Relaxed surfaces of Sc3GaS (Pnma)

Miller indices refer to the conventional cell with roughly a = 8.1 Å, b = 3.6 Å, c = 13.6 Å. A slab's termination, or an adsorbate's site, needn't be the most stable one. Unless it was free, the lattice is the bulk crystal's, which may come from another functional.

A (101) slab (8 Ga, 8 S and 24 Sc atoms), relaxed in r2SCAN:
40
Lattice="3.6247 0 0 0 15.7333 0 0 0 27.7267" pbc="T T F"
S 0.906 12.62 7.413
Sc 2.719 1.96 7.637
Sc 0.906 15.068 7.915
S 0.906 3.686 7.957
Sc 0.906 10.183 8.002
Sc 2.719 5.187 8.977
Ga 0.906 7.448 8.959
Sc 2.719 12.519 9.27
Ga 2.719 0.211 9.876
Sc 0.906 2.447 10.342
Sc 2.719 9.203 10.292
Ga 0.906 11.352 11.203
Sc 0.906 14.317 11.423
Sc 0.906 6.22 11.542
Ga 2.719 4.021 11.955
S 2.719 7.812 12.36
Sc 2.719 1.177 12.785
S 2.719 14.392 13.182
Sc 0.906 9.321 13.297
Sc 2.719 11.926 13.434
Sc 0.906 3.806 14.293
Sc 2.719 6.412 14.427
S 0.906 1.341 14.546
Sc 0.906 14.556 14.943
S 0.906 7.921 15.364
Ga 0.906 11.712 15.773
Sc 2.719 9.512 16.182
Sc 2.719 1.416 16.305
Ga 2.719 4.381 16.523
Sc 0.906 6.531 17.432
Sc 2.719 13.287 17.386
Ga 0.906 15.524 17.854
Sc 0.906 3.213 18.457
Sc 0.906 10.547 18.747
Ga 2.719 8.286 18.765
Sc 2.719 5.55 19.723
Sc 2.719 0.664 19.816
S 2.719 12.048 19.768
Sc 0.906 13.773 20.091
S 2.719 3.113 20.313

A (101) slab (8 Ga, 8 S and 24 Sc atoms), relaxed in r2SCAN:
40
Lattice="3.6247 0 0 0 15.7333 0 0 0 30.2587" pbc="T T F"
Ga 2.719 0.439 7.837
Sc 0.906 2.456 8.351
Sc 0.906 14.468 9.059
Sc 0.906 5.877 9.423
S 2.719 7.658 9.639
Ga 2.719 3.87 10.024
Sc 2.719 1.032 10.701
Sc 0.906 9.13 10.762
S 2.719 14.188 10.849
Sc 2.719 11.793 11.554
Sc 2.719 6.374 12.02
Sc 0.906 3.73 12.229
S 0.906 1.244 12.444
Sc 0.906 14.464 12.697
S 0.906 7.887 12.955
Sc 2.719 9.454 13.779
Ga 0.906 11.714 13.757
Sc 2.719 1.166 14.171
Ga 2.719 4.418 14.357
Sc 0.906 6.569 15.083
Sc 2.719 13.376 15.173
Ga 0.906 15.528 15.899
Sc 0.906 3.046 16.085
Ga 2.719 8.231 16.499
Sc 0.906 10.492 16.477
S 2.719 12.059 17.301
Sc 2.719 5.482 17.559
S 2.719 2.968 17.811
Sc 2.719 0.482 18.027
Sc 0.906 13.571 18.236
Sc 0.906 8.152 18.701
S 0.906 5.757 19.406
Sc 2.719 10.815 19.494
Sc 0.906 3.18 19.555
Ga 0.906 0.343 20.232
S 0.906 12.287 20.617
Sc 2.719 14.069 20.832
Sc 2.719 5.478 21.196
Sc 2.719 1.756 21.904
Ga 0.906 3.774 22.419

A (103) slab (12 Ga, 12 S and 36 Sc atoms, net moment 0.4 μB), relaxed in r2SCAN:
60
Lattice="3.6247 0 0 0 27.8925 0 0 0 25.8311" pbc="T T F"
Sc 2.719 0.321 7.371
S 2.719 13.128 7.452
Sc 0.906 25.174 7.577
Sc 0.906 3.925 8.035
Sc 0.906 11.392 8.035
Sc 0.906 14.915 7.964
S 0.906 1.501 8.712
Sc 0.906 7.71 8.813
Ga 0.906 18.068 8.842
S 2.719 26.267 8.909
Ga 0.906 22.681 8.952
Sc 2.719 20.377 9.059
Ga 2.719 5.606 9.247
Ga 2.719 9.831 9.489
Sc 2.719 12.952 10.163
Sc 2.719 16.378 10.205
Sc 0.906 27.367 10.297
Sc 2.719 2.231 10.406
S 0.906 14.646 10.403
Sc 2.719 24.371 10.514
Sc 0.906 4.783 11.317
Sc 2.719 7.705 11.446
Sc 0.906 10.738 11.579
S 2.719 20.243 11.602
Sc 0.906 22.014 11.698
Sc 0.906 18.493 11.807
Ga 0.906 1.946 12.619
Ga 0.906 25.339 12.553
S 2.719 5.603 12.866
S 0.906 8.66 12.937
Sc 0.906 14.622 12.86
Sc 2.719 27.551 12.955
Ga 2.719 12.337 13.207
Ga 2.719 16.82 13.307
Sc 2.719 23.653 14.036
Sc 2.719 20.128 14.146
Sc 2.719 3.539 14.241
S 0.906 21.9 14.244
Sc 0.906 6.561 14.359
Sc 2.719 9.464 14.49
Sc 0.906 11.965 15.418
Sc 0.906 17.757 15.358
S 2.719 27.522 15.413
Sc 2.719 14.778 15.525
Sc 0.906 25.787 15.626
Sc 0.906 1.326 15.656
Ga 0.906 4.45 16.329
Ga 0.906 8.683 16.564
Sc 0.906 21.787 16.784
Ga 2.719 19.489 16.894
Sc 2.719 6.571 16.998
S 2.719 12.727 17.047
S 0.906 15.84 16.98
Ga 2.719 24.096 16.993
Sc 2.719 2.889 17.782
Sc 2.719 10.34 17.813
Sc 2.719 27.259 17.857
Sc 2.719 17.018 18.23
S 0.906 1.153 18.366
Sc 0.906 13.792 18.404

A (102) slab (8 Ga, 8 S and 24 Sc atoms), relaxed in r2SCAN:
40
Lattice="3.6247 0 0 0 21.1296 0 0 0 24.7202" pbc="T T F"
S 0.906 16.117 7.242
S 2.719 6.753 8.055
Sc 2.719 11.328 8.344
Sc 0.906 1.189 8.379
Sc 0.906 4.966 8.353
Sc 0.906 14.059 8.583
Ga 2.719 20.142 8.601
Sc 0.906 8.542 8.651
Sc 2.719 16.824 8.774
Ga 2.719 3.136 9.416
Ga 0.906 11.701 10.476
Sc 0.906 19.044 10.463
Sc 2.719 6.197 10.716
Sc 2.719 0.758 11.026
S 0.906 7.925 11.093
Ga 0.906 16.092 11.105
Sc 2.719 13.777 11.165
Sc 2.719 9.676 11.286
Sc 0.906 3.781 11.61
S 2.719 19.609 12.11
S 0.906 1.52 12.609
Sc 2.719 17.348 13.109
Sc 0.906 11.453 13.433
Ga 2.719 5.037 13.614
Sc 0.906 7.352 13.553
S 2.719 13.204 13.625
Sc 0.906 20.37 13.693
Sc 0.906 14.931 14.002
Ga 2.719 9.428 14.242
Sc 2.719 2.085 14.256
Ga 0.906 17.993 15.303
Sc 0.906 4.305 15.945
Ga 0.906 0.987 16.117
Sc 2.719 7.069 16.136
Sc 2.719 12.587 16.067
Sc 2.719 19.939 16.34
Sc 0.906 9.8 16.374
Sc 2.719 16.163 16.365
S 0.906 14.376 16.664
S 2.719 5.011 17.477

A (110) slab (16 Ga, 16 S and 48 Sc atoms), relaxed in r2SCAN:
80
Lattice="8.9132 0 0 0 13.4621 0 0 0 28.4715" pbc="T T F"
S 8.032 0.59 7.689
Sc 7.045 2.893 7.752
Sc 8.085 6.598 8.138
Ga 4.389 2.349 8.438
Sc 0.035 11.824 8.475
Sc 5.039 5.141 8.672
S 5.841 7.55 8.673
Sc 5.994 13.306 9.038
Ga 0.664 9.102 9.098
Sc 1.942 3.643 9.249
S 2.758 5.99 9.316
Sc 2.929 0.322 9.633
Sc 6.901 9.658 9.573
Ga 8.12 4.397 9.789
Sc 3.717 8.299 9.921
Sc 8.73 1.505 10.136
Ga 4.585 11.176 10.329
S 0.88 12.734 10.597
Sc 0.795 6.826 10.656
Sc 5.705 3.014 10.841
Sc 6.579 6.525 11.107
Sc 1.88 10.557 11.207
S 6.618 0.74 11.262
Ga 2.854 2.328 11.636
Sc 7.605 11.909 11.604
Sc 3.576 5.181 11.751
Ga 8.344 9.041 11.97
S 4.521 7.47 12.206
Sc 4.538 13.255 12.284
Sc 0.398 3.761 12.391
Sc 5.53 9.684 12.656
Sc 1.412 0.18 12.877
S 1.427 5.95 12.895
Ga 6.581 4.442 13.235
Sc 2.37 8.263 13.274
Sc 7.329 1.575 13.528
Ga 3.128 11.131 13.74
S 8.258 12.706 13.941
Sc 8.261 6.901 13.973
Sc 4.148 2.99 14.122
Sc 0.342 10.472 14.349
S 5.146 0.756 14.53
Sc 5.143 6.56 14.499
Ga 1.362 2.331 14.732
Sc 6.075 11.887 14.943
Sc 2.12 5.199 15.197
Ga 6.823 9.019 15.236
S 3.063 7.512 15.576
Sc 3.078 13.282 15.594
Sc 7.873 3.778 15.815
Sc 4.094 9.7 16.08
Sc 8.865 0.207 16.187
S 8.883 5.992 16.265
Ga 5.059 4.421 16.501
Sc 0.915 8.28 16.72
Ga 1.637 11.134 16.834
Sc 5.799 1.553 16.867
S 6.786 12.722 17.209
Sc 2.61 2.904 17.265
Sc 6.825 6.936 17.364
Sc 7.699 10.448 17.631
Sc 3.695 6.635 17.816
S 3.61 0.728 17.874
Ga 8.819 2.286 18.141
Sc 4.674 11.957 18.336
Sc 0.773 5.163 18.55
Ga 5.284 9.064 18.683
Sc 1.561 13.138 18.837
Sc 6.502 3.804 18.898
S 1.733 7.471 19.155
Sc 2.548 9.819 19.222
Sc 7.41 0.156 19.433
Ga 3.827 4.36 19.374
S 7.563 5.911 19.798
Sc 8.364 8.321 19.799
Sc 4.457 1.638 19.996
Ga 0.101 11.112 20.034
Sc 5.319 6.864 20.333
Sc 6.358 10.569 20.72
S 5.371 12.872 20.782

A (203) slab (16 Ga, 16 S and 48 Sc atoms), relaxed in r2SCAN with the first 34 atoms held:
80
Lattice="3.6247 0 0 0 36.3549 0 0 0 26.3964" pbc="T T F"
Sc 0.906 7.168 10.959
Sc 2.719 27.32 11.038
S 2.719 19.47 11.202
Ga 0.906 32.713 11.186
Sc 0.906 11.163 11.299
Sc 0.906 24.741 11.508
S 2.719 12.846 11.715
S 0.906 28.981 11.667
Sc 2.719 17.086 11.873
Sc 2.719 30.663 12.082
Ga 2.719 9.113 12.195
S 0.906 22.356 12.179
Sc 0.906 14.507 12.343
Sc 2.719 34.659 12.422
Sc 0.906 3.778 12.502
Ga 0.906 0.603 12.832
Sc 0.906 19.934 12.916
Sc 2.719 6.451 13.481
Ga 2.719 25.782 13.564
Sc 2.719 22.607 13.894
Sc 0.906 28.081 13.974
Sc 2.719 11.878 14.054
S 2.719 4.029 14.217
Ga 0.906 17.272 14.201
Sc 0.906 32.076 14.314
Sc 0.906 9.299 14.523
S 0.906 13.539 14.682
S 2.719 33.759 14.73
Sc 2.719 1.644 14.889
Sc 2.719 15.222 15.098
S 0.906 6.915 15.195
Ga 2.719 30.027 15.21
Sc 2.719 19.217 15.437
Sc 0.906 35.42 15.358
Sc 2.719 0.939 7.547
Ga 2.719 20.46 7.784
Sc 0.906 22.672 7.93
S 2.719 34.812 7.936
Sc 2.719 17.127 7.954
Sc 2.719 6.253 8.153
S 0.906 7.973 8.371
Sc 0.906 26.4 8.499
S 2.719 28.19 8.46
Ga 0.906 11.789 8.594
Sc 0.906 3.757 8.825
Sc 2.719 9.622 9.037
Sc 2.719 32.585 9.068
S 0.906 1.313 9.177
Ga 2.719 24.428 9.25
Sc 0.906 29.844 9.313
Sc 2.719 13.799 9.38
Sc 0.906 19.095 9.479
Sc 0.906 35.269 9.748
Ga 0.906 16.078 9.845
Sc 2.719 21.859 10.48
Ga 2.719 4.944 10.655
Sc 2.719 1.657 10.889
Sc 0.906 24.729 15.508
Ga 0.906 21.442 15.743
Sc 0.906 4.527 15.917
Ga 2.719 10.306 16.551
Sc 2.719 27.471 16.648
Sc 2.719 7.292 16.916
Sc 0.906 12.585 17.017
Ga 0.906 1.958 17.146
Sc 2.719 32.897 17.083
S 2.719 25.073 17.219
Sc 0.906 30.156 17.328
Sc 0.906 16.762 17.359
Sc 2.719 22.629 17.572
Ga 2.719 14.596 17.802
S 0.906 34.551 17.936
Sc 2.719 36.34 17.897
S 2.719 18.412 18.026
Sc 0.906 20.131 18.242
Sc 0.906 9.26 18.444
Sc 2.719 3.714 18.466
S 0.906 27.928 18.46
Ga 0.906 5.928 18.612
Sc 0.906 25.447 18.85

A (201) slab (12 Ga, 12 S and 36 Sc atoms), relaxed in r2SCAN:
60
Lattice="3.6247 0 0 0 28.1287 0 0 0 26.1726" pbc="T T F"
Sc 2.719 3.29 7.59
S 2.719 11.881 7.882
Sc 2.719 22.946 8.121
Sc 2.719 26.298 8.107
S 0.906 4.893 8.229
Sc 2.719 9.431 8.183
Sc 0.906 19.287 8.492
Sc 2.719 14.308 8.681
Ga 2.719 17.201 8.882
Ga 2.719 1.164 9.336
S 2.719 20.824 9.451
Ga 0.906 24.595 9.483
Sc 2.719 6.132 9.569
Sc 0.906 11.498 9.733
Ga 0.906 8.381 10.008
Sc 0.906 3.27 10.322
S 0.906 13.94 10.29
Sc 0.906 27.368 10.395
Sc 0.906 16.355 10.881
Sc 0.906 22.012 10.874
Sc 2.719 19.02 11.313
Sc 2.719 24.537 11.734
Sc 2.719 9.725 11.815
Sc 2.719 13.427 11.942
S 2.719 26.987 12.126
Sc 2.719 1.397 12.318
Ga 2.719 4.376 12.271
Sc 0.906 6.596 12.355
S 0.906 20.204 12.638
Ga 0.906 11.552 13.079
Ga 2.719 16.573 13.09
S 2.719 7.921 13.532
Sc 2.719 21.529 13.814
Sc 0.906 26.728 13.849
Ga 0.906 23.749 13.898
S 0.906 1.139 14.041
Sc 0.906 14.699 14.228
Sc 0.906 3.589 14.435
Sc 0.906 18.4 14.355
Sc 0.906 9.105 14.857
Sc 2.719 6.113 15.296
Sc 2.719 11.77 15.288
Sc 2.719 0.757 15.772
Sc 2.719 24.856 15.845
S 2.719 14.185 15.88
Ga 2.719 19.744 16.162
Sc 2.719 16.627 16.437
Sc 0.906 21.993 16.6
Ga 2.719 3.529 16.686
S 0.906 7.301 16.719
Ga 0.906 26.961 16.831
Ga 0.906 10.924 17.288
Sc 0.906 13.817 17.489
Sc 2.719 8.838 17.677
S 2.719 23.234 17.939
Sc 0.906 5.178 18.048
Sc 0.906 18.694 17.987
Sc 0.906 1.826 18.062
S 0.906 16.244 18.288
Sc 0.906 24.837 18.578
